Relaxed crystal structures

Cu3VSe2S2 (Cmm2), relaxed in r2SCAN:
{"group": "Cmm2", "cell": {"a": 7.615, "b": 7.886, "c": 5.475}, "sites": [["Cu", "2a", 0, 0, 0], ["Cu", "4c", 0.25, 0.25, 0.4821], ["V", "2a", 0, 0, 0.4928], ["Se", "4d", 0.2524, 0, 0.7372], ["S", "4e", 0, 0.2274, 0.258]]}

Cu2Al2Se3S (C2), relaxed in r2SCANh:
{"group": "C2", "cell": {"a": 12.157, "b": 5.53, "c": 5.521, "beta": 116.63}, "sites": [["Cu", "4c", 0.1181, 0, 0.8531], ["Al", "4c", 0.1227, 0.4797, 0.379], ["Se", "2a", 0, 0.7311, 0], ["Se", "4c", 0.2501, 0.7348, 0.7481], ["S", "2b", 0, 0.2491, 0.5]]}

Ag2MgSiSe3S (P1), relaxed in r2SCAN:
{"group": "P1", "cell": {"a": 5.953, "b": 5.886, "c": 6.902, "alpha": 65.21, "beta": 64.74, "gamma": 90.38}, "sites": [["Ag", "1a", 0, 0, 0], ["Ag", "1a", 0.7506, 0.31, 0.4699], ["Mg", "1a", 0.2614, 0.7694, 0.4818], ["Si", "1a", 0.5077, 0.5272, 0.9909], ["Se", "1a", 0.1674, 0.1829, 0.2278], ["Se", "1a", 0.4052, 0.863, 0.7468], ["Se", "1a", 0.8499, 0.4159, 0.7628], ["S", "1a", 0.5948, 0.6396, 0.2134]]}

Sn3Se3S (P21/m), relaxed in r2SCAN:
{"group": "P2_1/m", "cell": {"a": 12.091, "b": 3.915, "c": 9.406, "beta": 106.54}, "sites": [["Sn", "2e", 0.2577, 0.25, 0.2541], ["Sn", "2e", 0.539, 0.75, 0.2725], ["Sn", "2e", -0.0277, 0.75, 0.2493], ["S", "2e", 0.3779, 0.75, 0.4134], ["Se", "2e", 0.1284, 0.75, 0.0827], ["Se", "2e", 0.4082, 0.25, 0.0959], ["Se", "2e", 0.1091, 0.25, 0.4189]]}

Cu2HgGeSe2S2 (Fmm2), relaxed in r2SCAN:
{"group": "Fmm2", "cell": {"a": 8.005, "b": 7.966, "c": 10.795}, "sites": [["Hg", "4a", 0, 0, 0], ["Ge", "4a", 0, 0, 0.4973], ["Cu", "8b", 0.25, 0.25, 0.2667], ["Se", "8d", 0.2712, 0, 0.1391], ["S", "8c", 0, 0.2755, 0.8674]]}
